Relaxed structures from a DFT study of octafluorocyclobutane adsorbed on bare Mo(110)

They can include metastable forms and reference structures, such as a clean host or a free molecule. Learned potentials proposed many of the starting structures, and made any amorphous part.

A slab (C4F8Mo64), relaxed in r2SCAN+rVV10 with the first 32 atoms held:
76
Lattice="10.8912 0 0 -3.6304 10.2683 0 0 0 28" pbc="T T F"
Mo 0.908 1.284 5
Mo 3.63 1.284 5
Mo 6.353 1.284 5
Mo 9.076 1.284 5
Mo 0 3.851 5
Mo 2.723 3.851 5
Mo 5.446 3.851 5
Mo 8.168 3.851 5
Mo -0.908 6.418 5
Mo 1.815 6.418 5
Mo 4.538 6.418 5
Mo 7.261 6.418 5
Mo -1.815 8.985 5
Mo 0.908 8.985 5
Mo 3.63 8.985 5
Mo 6.353 8.985 5
Mo 0 0 7.223
Mo 2.723 0 7.223
Mo 5.446 0 7.223
Mo 8.168 0 7.223
Mo -0.908 2.567 7.223
Mo 1.815 2.567 7.223
Mo 4.538 2.567 7.223
Mo 7.261 2.567 7.223
Mo -1.815 5.134 7.223
Mo 0.908 5.134 7.223
Mo 3.63 5.134 7.223
Mo 6.353 5.134 7.223
Mo -2.723 7.701 7.223
Mo 0 7.701 7.223
Mo 2.723 7.701 7.223
Mo 5.446 7.701 7.223
Mo 0.907 1.283 9.455
Mo 3.631 1.283 9.457
Mo 6.353 1.284 9.455
Mo 9.076 1.284 9.453
Mo 0 3.85 9.453
Mo 2.723 3.851 9.455
Mo 5.447 3.852 9.456
Mo 8.169 3.851 9.455
Mo -0.908 6.417 9.455
Mo 1.815 6.418 9.453
Mo 4.538 6.418 9.455
Mo 7.261 6.418 9.458
Mo -1.816 8.983 9.456
Mo 0.907 8.984 9.455
Mo 3.63 8.985 9.453
Mo 6.353 8.984 9.455
Mo -0.001 0.006 11.583
Mo 2.724 0.002 11.587
Mo 5.446 0 11.588
Mo 8.168 0.001 11.586
Mo -0.908 2.567 11.587
Mo 1.815 2.568 11.588
Mo 4.537 2.565 11.587
Mo 7.261 2.561 11.583
Mo -1.81 5.131 11.584
Mo 0.909 5.134 11.587
Mo 3.625 5.133 11.583
Mo 6.351 5.131 11.588
Mo -2.72 7.705 11.588
Mo 0.005 7.703 11.583
Mo 2.721 7.701 11.586
Mo 5.441 7.705 11.584
F 6.236 4.992 14.705
F -2.636 7.891 14.711
F 5.607 7.582 14.94
F 8.88 5.303 14.985
C 6.599 5.536 15.879
C 7.868 7.359 15.883
C 8.144 5.813 15.978
C 6.322 7.082 15.953
F 6.09 4.826 16.882
F -2.535 8.079 16.889
F 5.786 7.453 17.119
F 8.656 5.454 17.159

A slab (C4F8Mo64), relaxed in r2SCAN+rVV10 with the first 32 atoms held:
76
Lattice="10.8912 0 0 -3.6304 10.2683 0 0 0 28" pbc="T T F"
Mo 0.908 1.284 5
Mo 3.63 1.284 5
Mo 6.353 1.284 5
Mo 9.076 1.284 5
Mo 0 3.851 5
Mo 2.723 3.851 5
Mo 5.446 3.851 5
Mo 8.168 3.851 5
Mo -0.908 6.418 5
Mo 1.815 6.418 5
Mo 4.538 6.418 5
Mo 7.261 6.418 5
Mo -1.815 8.985 5
Mo 0.908 8.985 5
Mo 3.63 8.985 5
Mo 6.353 8.985 5
Mo 0 0 7.223
Mo 2.723 0 7.223
Mo 5.446 0 7.223
Mo 8.168 0 7.223
Mo -0.908 2.567 7.223
Mo 1.815 2.567 7.223
Mo 4.538 2.567 7.223
Mo 7.261 2.567 7.223
Mo -1.815 5.134 7.223
Mo 0.908 5.134 7.223
Mo 3.63 5.134 7.223
Mo 6.353 5.134 7.223
Mo -2.723 7.701 7.223
Mo 0 7.701 7.223
Mo 2.723 7.701 7.223
Mo 5.446 7.701 7.223
Mo 0.908 1.284 9.455
Mo 3.631 1.285 9.456
Mo 6.353 1.284 9.455
Mo 9.077 1.283 9.452
Mo 8.167 3.85 9.456
Mo 0 3.85 9.453
Mo 2.724 3.851 9.456
Mo 5.445 3.85 9.459
Mo -0.908 6.417 9.455
Mo 1.815 6.418 9.453
Mo 4.538 6.417 9.455
Mo 7.26 6.415 9.457
Mo -1.815 8.985 9.457
Mo 0.908 8.985 9.455
Mo 3.631 8.984 9.451
Mo 6.353 8.984 9.455
Mo -0.001 0 11.589
Mo -0.906 2.567 11.587
Mo 1.808 2.565 11.584
Mo 4.533 2.561 11.594
Mo 7.267 2.563 11.583
Mo -1.809 5.135 11.584
Mo 0.906 5.134 11.587
Mo 3.625 5.138 11.583
Mo 6.358 5.139 11.593
Mo -2.721 7.703 11.587
Mo 0 7.7 11.588
Mo 2.723 7.701 11.586
Mo 5.444 7.708 11.581
Mo -0.911 10.265 11.586
Mo 1.816 10.259 11.579
Mo 4.537 10.267 11.586
F 4.58 2.36 14.601
F 6.307 5.27 14.666
F 6.737 2.626 14.933
F 4.149 4.99 14.968
C 5.511 3.02 15.302
C 5.372 4.583 15.332
C 5.329 2.992 16.861
C 5.538 4.549 16.893
F 4.083 2.65 17.209
F 6.781 4.876 17.266
F 6.215 2.267 17.537
F 4.645 5.247 17.589

A slab (C4F8Mo64), relaxed in r2SCAN+rVV10 with the first 32 atoms held:
76
Lattice="10.8912 0 0 -3.6304 10.2683 0 0 0 28" pbc="T T F"
Mo 0.908 1.284 5
Mo 3.63 1.284 5
Mo 6.353 1.284 5
Mo 9.076 1.284 5
Mo 0 3.851 5
Mo 2.723 3.851 5
Mo 5.446 3.851 5
Mo 8.168 3.851 5
Mo -0.908 6.418 5
Mo 1.815 6.418 5
Mo 4.538 6.418 5
Mo 7.261 6.418 5
Mo -1.815 8.985 5
Mo 0.908 8.985 5
Mo 3.63 8.985 5
Mo 6.353 8.985 5
Mo 0 0 7.223
Mo 2.723 0 7.223
Mo 5.446 0 7.223
Mo 8.168 0 7.223
Mo -0.908 2.567 7.223
Mo 1.815 2.567 7.223
Mo 4.538 2.567 7.223
Mo 7.261 2.567 7.223
Mo -1.815 5.134 7.223
Mo 0.908 5.134 7.223
Mo 3.63 5.134 7.223
Mo 6.353 5.134 7.223
Mo -2.723 7.701 7.223
Mo 0 7.701 7.223
Mo 2.723 7.701 7.223
Mo 5.446 7.701 7.223
Mo 0.908 1.285 9.456
Mo 3.631 1.284 9.455
Mo 6.354 1.283 9.453
Mo 9.077 1.283 9.454
Mo 5.445 3.85 9.456
Mo 0 3.851 9.454
Mo 2.724 3.85 9.456
Mo 8.168 3.85 9.455
Mo -0.909 6.418 9.454
Mo 1.814 6.418 9.453
Mo 4.537 6.416 9.456
Mo 7.26 6.416 9.457
Mo -1.815 8.985 9.456
Mo 0.907 8.985 9.453
Mo 3.631 8.984 9.454
Mo 6.353 8.984 9.456
Mo 8.169 0 11.588
Mo 10.89 -0.001 11.589
Mo -0.908 2.566 11.588
Mo 1.812 2.566 11.587
Mo 4.539 2.564 11.587
Mo 7.265 2.565 11.583
Mo -1.815 5.134 11.588
Mo 0.902 5.136 11.58
Mo 3.63 5.136 11.586
Mo 6.356 5.134 11.589
Mo -2.723 7.7 11.589
Mo -0.001 7.7 11.587
Mo 2.722 7.705 11.583
Mo 5.446 7.703 11.587
Mo -0.909 10.263 11.584
Mo 1.816 10.264 11.583
F 4.761 2.299 14.738
F 3.147 5.289 14.722
F 2.15 2.82 15.048
F 5.734 4.758 15.164
C 4.446 2.807 15.943
C 3.394 4.756 15.933
C 2.942 3.254 16.031
C 4.891 4.307 16.095
F 4.858 1.986 16.904
F 2.929 5.56 16.884
F 2.399 2.968 17.22
F 5.368 4.57 17.317

A slab (C4F8Mo64), relaxed in r2SCAN+rVV10 with the first 32 atoms held:
76
Lattice="10.8912 0 0 -3.6304 10.2683 0 0 0 28" pbc="T T F"
Mo 0.908 1.284 5
Mo 3.63 1.284 5
Mo 6.353 1.284 5
Mo 9.076 1.284 5
Mo 0 3.851 5
Mo 2.723 3.851 5
Mo 5.446 3.851 5
Mo 8.168 3.851 5
Mo -0.908 6.418 5
Mo 1.815 6.418 5
Mo 4.538 6.418 5
Mo 7.261 6.418 5
Mo -1.815 8.985 5
Mo 0.908 8.985 5
Mo 3.63 8.985 5
Mo 6.353 8.985 5
Mo 0 0 7.223
Mo 2.723 0 7.223
Mo 5.446 0 7.223
Mo 8.168 0 7.223
Mo -0.908 2.567 7.223
Mo 1.815 2.567 7.223
Mo 4.538 2.567 7.223
Mo 7.261 2.567 7.223
Mo -1.815 5.134 7.223
Mo 0.908 5.134 7.223
Mo 3.63 5.134 7.223
Mo 6.353 5.134 7.223
Mo -2.723 7.701 7.223
Mo 0 7.701 7.223
Mo 2.723 7.701 7.223
Mo 5.446 7.701 7.223
Mo 0.908 1.283 9.454
Mo 3.631 1.285 9.457
Mo 6.354 1.284 9.456
Mo 9.077 1.283 9.453
Mo 8.167 3.85 9.456
Mo 0 3.85 9.454
Mo 2.722 3.851 9.454
Mo 5.446 3.851 9.456
Mo -0.909 6.416 9.457
Mo 1.814 6.418 9.454
Mo 4.537 6.418 9.453
Mo 7.26 6.416 9.456
Mo -1.815 8.984 9.456
Mo 0.908 8.985 9.456
Mo 3.63 8.985 9.453
Mo 6.354 8.984 9.454
Mo 0 0 11.588
Mo 2.721 -0.001 11.589
Mo -0.903 2.566 11.582
Mo 1.814 2.566 11.587
Mo 4.534 2.566 11.587
Mo 7.261 2.564 11.586
Mo -1.812 5.135 11.588
Mo 0.907 5.134 11.588
Mo 3.624 5.136 11.58
Mo 6.353 5.136 11.586
Mo -2.722 7.704 11.586
Mo 0 7.701 11.59
Mo 2.722 7.7 11.588
Mo 5.444 7.705 11.582
Mo 1.814 10.264 11.585
Mo 4.539 10.264 11.582
F 7.41 2.263 14.7
F 5.993 5.348 14.714
F 4.838 2.947 15.032
F 8.544 4.651 15.143
C 7.135 2.781 15.911
C 6.21 4.793 15.92
C 5.664 3.322 16.012
C 7.676 4.247 16.073
F 7.499 1.925 16.861
F 5.801 5.619 16.878
F 5.112 3.063 17.203
F 8.172 4.47 17.295

A slab (C4F8Mo64), relaxed in rev-vdW-DF2 with the first 32 atoms held:
76
Lattice="10.9054 0 0 -3.6351 10.2817 0 0 0 28.0364" pbc="T T F"
Mo 0.909 1.286 5.007
Mo 3.635 1.286 5.007
Mo 6.361 1.286 5.007
Mo 9.088 1.286 5.007
Mo 0 3.856 5.007
Mo 2.727 3.856 5.007
Mo 5.453 3.856 5.007
Mo 8.179 3.856 5.007
Mo -0.909 6.426 5.007
Mo 1.817 6.426 5.007
Mo 4.544 6.426 5.007
Mo 7.27 6.426 5.007
Mo -1.817 8.997 5.007
Mo 0.909 8.997 5.007
Mo 3.635 8.997 5.007
Mo 6.361 8.997 5.007
Mo 0 0 7.232
Mo 2.727 0 7.232
Mo 5.453 0 7.232
Mo 8.179 0 7.232
Mo -0.909 2.57 7.232
Mo 1.817 2.57 7.232
Mo 4.544 2.57 7.232
Mo 7.27 2.57 7.232
Mo -1.817 5.141 7.232
Mo 0.909 5.141 7.232
Mo 3.635 5.141 7.232
Mo 6.361 5.141 7.232
Mo -2.727 7.711 7.232
Mo 0 7.711 7.232
Mo 2.727 7.711 7.232
Mo 5.453 7.711 7.232
Mo 0.909 1.285 9.465
Mo 3.635 1.285 9.466
Mo 6.362 1.285 9.465
Mo 9.088 1.285 9.464
Mo 0.001 3.855 9.464
Mo 2.727 3.856 9.465
Mo 5.453 3.856 9.466
Mo 8.18 3.856 9.465
Mo -0.909 6.425 9.465
Mo 1.818 6.426 9.464
Mo 4.544 6.426 9.465
Mo 7.27 6.426 9.466
Mo -1.818 8.996 9.466
Mo 0.909 8.996 9.465
Mo 3.635 8.997 9.464
Mo 6.361 8.996 9.465
Mo -0.001 0.003 11.598
Mo 2.727 0.001 11.6
Mo 5.453 0 11.6
Mo 8.179 0.001 11.6
Mo -0.909 2.57 11.6
Mo 1.817 2.57 11.6
Mo 4.543 2.569 11.6
Mo 7.271 2.567 11.598
Mo -1.815 5.139 11.597
Mo 0.91 5.141 11.6
Mo 3.632 5.14 11.598
Mo 6.36 5.138 11.598
Mo -2.725 7.713 11.598
Mo 0.003 7.712 11.598
Mo 2.726 7.711 11.6
Mo 5.45 7.713 11.597
F 6.276 4.972 14.937
F -2.548 7.867 14.907
F 5.693 7.589 15.142
F 8.938 5.257 15.181
C 6.661 5.527 16.108
C 7.965 7.341 16.09
C 8.219 5.784 16.19
C 6.405 7.087 16.168
F 6.147 4.831 17.133
F -2.434 8.064 17.1
F 5.87 7.484 17.338
F 8.748 5.416 17.373

A slab (C4F8Mo64), relaxed in vdW-DF2 with the first 32 atoms held:
76
Lattice="11.1831 0 0 -3.7277 10.5435 0 0 0 28.7504" pbc="T T F"
Mo 0.932 1.318 5.134
Mo 3.727 1.318 5.134
Mo 6.523 1.318 5.134
Mo 9.319 1.318 5.134
Mo 0 3.954 5.134
Mo 2.796 3.954 5.134
Mo 5.592 3.954 5.134
Mo 8.387 3.954 5.134
Mo -0.932 6.59 5.134
Mo 1.864 6.59 5.134
Mo 4.66 6.59 5.134
Mo 7.456 6.59 5.134
Mo -1.864 9.226 5.134
Mo 0.932 9.226 5.134
Mo 3.727 9.226 5.134
Mo 6.523 9.226 5.134
Mo 0 0 7.417
Mo 2.796 0 7.417
Mo 5.592 0 7.417
Mo 8.387 0 7.417
Mo -0.932 2.636 7.417
Mo 1.864 2.636 7.417
Mo 4.66 2.636 7.417
Mo 7.456 2.636 7.417
Mo -1.864 5.272 7.417
Mo 0.932 5.272 7.417
Mo 3.727 5.272 7.417
Mo 6.523 5.272 7.417
Mo -2.796 7.907 7.417
Mo 0 7.907 7.417
Mo 2.796 7.907 7.417
Mo 5.592 7.907 7.417
Mo 0.932 1.317 9.71
Mo 3.728 1.318 9.711
Mo 6.524 1.318 9.71
Mo 9.319 1.318 9.709
Mo 0.001 3.953 9.709
Mo 2.796 3.954 9.71
Mo 5.592 3.954 9.71
Mo 8.388 3.954 9.71
Mo -0.932 6.588 9.71
Mo 1.864 6.589 9.709
Mo 4.659 6.59 9.71
Mo 7.455 6.59 9.71
Mo -1.864 9.225 9.711
Mo 0.932 9.225 9.71
Mo 3.727 9.226 9.709
Mo 6.523 9.225 9.71
Mo 0 0.003 11.896
Mo 2.797 0.001 11.898
Mo 5.592 0 11.898
Mo 8.387 0 11.898
Mo -0.932 2.635 11.897
Mo 1.864 2.636 11.898
Mo 4.659 2.634 11.898
Mo 7.456 2.632 11.895
Mo -1.86 5.269 11.894
Mo 0.933 5.272 11.898
Mo 3.725 5.271 11.896
Mo 6.521 5.269 11.893
Mo -2.794 7.91 11.893
Mo 0.004 7.908 11.895
Mo 2.795 7.907 11.898
Mo 5.588 7.909 11.895
F 6.52 4.968 15.299
F -2.598 8.008 15.31
F 9.199 5.368 15.445
F 5.909 7.603 15.502
C 6.933 5.546 16.471
C 8.495 5.843 16.514
C 6.635 7.106 16.546
C 8.196 7.405 16.477
F 6.463 4.826 17.523
F -2.494 8.102 17.535
F 9.089 5.436 17.67
F 6.065 7.489 17.723
